Relaxed structures: P63/mmc MgMoN2(0001) on Pnma SrCaSi(100)

6 cells of MgMoN2(0001) on 1 of SrCaSi(100), with [1-100] along [010]; the film is strained by +4.4% and −2.4% in the plane and −0.1% along its normal. The learned potential PET-MAD placed the film on the substrate, for up to three pairs of terminations. DFT then relaxed up to 6 Å on each side of the interface, with the rest of the substrate held and the rest of the film rigid, and the same atoms of each slab alone.

The interface (12 Ca, 30 Mg, 30 Mo, 60 N, 12 Si and 12 Sr atoms), relaxed in r2SCAN+rVV10:
156
Lattice="4.911 0 0 0 9.1053 0 0 0 64" pbc="T T F"
Sr 1.228 7.402 7.106
Ca 1.222 3.647 7.738
Si 3.684 5.574 8.35
Si 1.226 0.948 8.927
Ca 3.684 8.548 9.502
Sr 3.685 2.92 10.459
Sr 1.229 6.197 10.833
Ca 1.227 0.663 11.913
Si 3.683 8.139 12.548
Si 1.228 3.587 12.82
Ca 3.683 5.227 13.508
Sr 3.683 1.633 14.527
Sr 1.228 7.472 14.873
Ca 1.228 3.878 15.892
Si 3.683 5.519 16.581
Si 1.228 0.966 16.853
Ca 3.683 8.431 17.542
Sr 3.683 2.92 18.561
Sr 1.228 6.186 18.906
Ca 1.228 0.674 19.925
Si 3.683 8.139 20.614
Si 1.228 3.587 20.886
Ca 3.683 5.227 21.575
Sr 3.683 1.633 22.594
Sr 1.228 7.472 22.939
Ca 1.228 3.878 23.959
Si 3.683 5.519 24.647
Si 1.228 0.966 24.919
Ca 3.672 8.392 25.58
Sr 3.693 2.946 26.553
Sr 1.236 6.126 27.207
Ca 1.208 0.594 27.891
Si 1.272 3.454 28.721
Si 3.628 8.306 28.766
Sr 3.749 2.468 30.332
Ca 3.724 5.952 30.623
Mg 1.324 7.622 30.912
Mg 1.307 1.232 31.139
Mg 1.277 4.286 31.125
N 2.966 4.314 32.214
N 0.527 5.9 32.157
N 2.925 1.275 32.315
N 0.49 2.774 32.261
N 2.909 7.357 32.269
N 0.503 8.893 32.277
Mo 4.57 1.286 33.532
Mo 2.137 2.805 33.547
Mo 4.574 4.325 33.495
Mo 2.135 5.851 33.512
Mo 4.572 7.374 33.485
Mo 2.14 8.871 33.558
N 2.951 1.293 34.838
N 0.484 2.82 34.812
N 2.955 4.335 34.799
N 0.483 5.845 34.775
N 2.957 7.348 34.812
N 0.483 8.872 34.815
Mg 1.3 1.292 36.149
Mg 1.302 4.331 36.136
Mg 3.763 5.845 36.137
Mg 1.3 7.359 36.136
Mg 3.761 2.812 36.15
Mg 3.761 8.876 36.151
N 4.571 1.292 37.477
N 2.116 2.809 37.477
N 4.571 4.327 37.477
N 2.116 5.845 37.477
N 4.571 7.362 37.477
N 2.116 8.88 37.477
Mo 2.937 1.292 38.766
Mo 0.482 2.81 38.766
Mo 2.937 4.327 38.766
Mo 0.482 5.845 38.766
Mo 2.937 7.362 38.766
Mo 0.482 8.88 38.766
N 4.57 1.291 40.055
N 2.115 2.808 40.055
N 4.57 4.326 40.055
N 2.115 5.843 40.055
N 4.57 7.361 40.055
N 2.115 8.878 40.055
Mg 1.304 1.292 41.388
Mg 3.759 2.809 41.388
Mg 1.304 4.327 41.388
Mg 3.759 5.844 41.388
Mg 1.304 7.362 41.388
Mg 3.759 8.879 41.388
N 2.948 1.292 42.723
N 0.493 2.809 42.723
N 2.948 4.327 42.723
N 0.493 5.845 42.723
N 2.948 7.362 42.723
N 0.493 8.88 42.723
Mo 4.583 1.291 44.011
Mo 2.128 2.809 44.011
Mo 4.583 4.326 44.011
Mo 2.128 5.844 44.011
Mo 4.583 7.361 44.011
Mo 2.128 8.879 44.011
N 2.95 1.291 45.3
N 0.495 2.808 45.3
N 2.95 4.326 45.3
N 0.495 5.843 45.3
N 2.95 7.361 45.3
N 0.495 8.879 45.3
Mg 1.306 1.291 46.634
Mg 3.761 2.809 46.634
Mg 1.306 4.327 46.634
Mg 3.761 5.844 46.634
Mg 1.306 7.362 46.634
Mg 3.761 8.879 46.634
N 4.571 1.292 47.967
N 2.116 2.809 47.967
N 4.571 4.327 47.967
N 2.116 5.845 47.967
N 4.571 7.362 47.967
N 2.116 8.88 47.967
Mo 2.937 1.292 49.257
Mo 0.482 2.81 49.257
Mo 2.937 4.327 49.257
Mo 0.482 5.845 49.257
Mo 2.937 7.362 49.257
Mo 0.482 8.88 49.257
N 4.57 1.291 50.546
N 2.115 2.808 50.546
N 4.57 4.326 50.546
N 2.115 5.843 50.546
N 4.57 7.361 50.546
N 2.115 8.878 50.546
Mg 1.307 1.293 51.883
Mg 3.756 2.81 51.889
Mg 1.307 4.328 51.883
Mg 3.756 5.845 51.889
Mg 1.307 7.363 51.883
Mg 3.756 8.88 51.889
N 2.943 1.291 53.218
N 0.508 2.808 53.181
N 2.943 4.326 53.218
N 0.508 5.843 53.181
N 2.943 7.361 53.218
N 0.508 8.879 53.181
Mo 4.604 1.287 54.465
Mo 2.117 2.806 54.513
Mo 4.604 4.322 54.465
Mo 2.117 5.841 54.513
Mo 4.604 7.357 54.465
Mo 2.117 8.876 54.513
N 0.483 2.806 55.693
N 0.483 5.841 55.693
N 0.483 8.876 55.693
N 2.97 1.289 55.765
N 2.97 4.324 55.765
N 2.97 7.359 55.765
Mg 3.774 2.808 56.933
Mg 3.774 5.844 56.933
Mg 3.774 8.879 56.933

The strained slab of P63/mmc MgMoN2(0001) alone (30 Mg, 30 Mo and 60 N atoms), relaxed in r2SCAN+rVV10:
120
Lattice="4.911 0 0 0 9.1053 0 0 0 40.32" pbc="T T F"
Mg 1.283 1.3 7.279
Mg 1.283 4.335 7.279
Mg 1.283 7.37 7.279
N 0.497 2.818 8.394
N 0.497 5.853 8.394
N 0.497 8.888 8.394
N 2.902 1.3 8.47
N 2.902 4.335 8.47
N 2.902 7.37 8.47
Mo 4.544 1.3 9.638
Mo 4.544 4.335 9.638
Mo 4.544 7.37 9.638
Mo 2.123 2.818 9.694
Mo 2.123 5.853 9.694
Mo 2.123 8.888 9.694
N 0.46 2.818 10.94
N 0.46 5.853 10.94
N 0.46 8.888 10.94
N 2.939 1.3 10.972
N 2.939 4.335 10.972
N 2.939 7.37 10.972
Mg 1.278 1.3 12.281
Mg 3.744 2.818 12.292
Mg 1.278 4.335 12.281
Mg 3.744 5.853 12.292
Mg 1.278 7.37 12.281
Mg 3.744 8.888 12.292
N 4.551 1.3 13.625
N 2.096 2.818 13.625
N 4.551 4.335 13.625
N 2.096 5.853 13.625
N 4.551 7.37 13.625
N 2.096 8.888 13.625
Mo 2.917 1.3 14.915
Mo 0.462 2.818 14.915
Mo 2.917 4.335 14.915
Mo 0.462 5.853 14.915
Mo 2.917 7.371 14.915
Mo 0.462 8.888 14.915
N 4.551 1.299 16.204
N 2.095 2.817 16.204
N 4.551 4.334 16.204
N 2.095 5.852 16.204
N 4.551 7.369 16.204
N 2.095 8.887 16.204
Mg 1.284 1.3 17.537
Mg 3.739 2.817 17.537
Mg 1.284 4.335 17.537
Mg 3.739 5.852 17.537
Mg 1.284 7.37 17.537
Mg 3.739 8.888 17.537
N 2.928 1.3 18.872
N 0.473 2.818 18.872
N 2.928 4.335 18.872
N 0.473 5.853 18.872
N 2.928 7.37 18.872
N 0.473 8.888 18.872
Mo 4.563 1.299 20.16
Mo 2.108 2.817 20.16
Mo 4.563 4.334 20.16
Mo 2.108 5.852 20.16
Mo 4.563 7.369 20.16
Mo 2.108 8.887 20.16
N 2.93 1.299 21.448
N 0.475 2.817 21.448
N 2.93 4.334 21.448
N 0.475 5.852 21.448
N 2.93 7.369 21.448
N 0.475 8.887 21.448
Mg 1.286 1.3 22.783
Mg 3.741 2.817 22.783
Mg 1.286 4.335 22.783
Mg 3.741 5.852 22.783
Mg 1.286 7.37 22.783
Mg 3.741 8.887 22.783
N 4.551 1.3 24.116
N 2.096 2.818 24.116
N 4.551 4.335 24.116
N 2.096 5.853 24.116
N 4.551 7.37 24.116
N 2.096 8.888 24.116
Mo 2.917 1.3 25.406
Mo 0.462 2.818 25.406
Mo 2.917 4.335 25.406
Mo 0.462 5.853 25.406
Mo 2.917 7.371 25.406
Mo 0.462 8.888 25.406
N 4.551 1.299 26.694
N 2.095 2.817 26.694
N 4.551 4.334 26.694
N 2.095 5.852 26.694
N 4.551 7.369 26.694
N 2.095 8.887 26.694
Mg 1.287 1.301 28.032
Mg 3.737 2.819 28.037
Mg 1.287 4.336 28.032
Mg 3.737 5.854 28.037
Mg 1.287 7.372 28.032
Mg 3.737 8.889 28.037
N 0.488 2.817 29.33
N 0.488 5.852 29.33
N 0.488 8.887 29.33
N 2.924 1.299 29.367
N 2.924 4.334 29.367
N 2.924 7.369 29.367
Mo 4.585 1.295 30.614
Mo 4.585 4.33 30.614
Mo 4.585 7.365 30.614
Mo 2.098 2.814 30.662
Mo 2.098 5.849 30.662
Mo 2.098 8.884 30.662
N 0.463 2.814 31.841
N 0.463 5.849 31.841
N 0.463 8.884 31.841
N 2.95 1.297 31.914
N 2.95 4.332 31.914
N 2.95 7.367 31.914
Mg 3.755 2.817 33.082
Mg 3.755 5.852 33.082
Mg 3.755 8.887 33.082
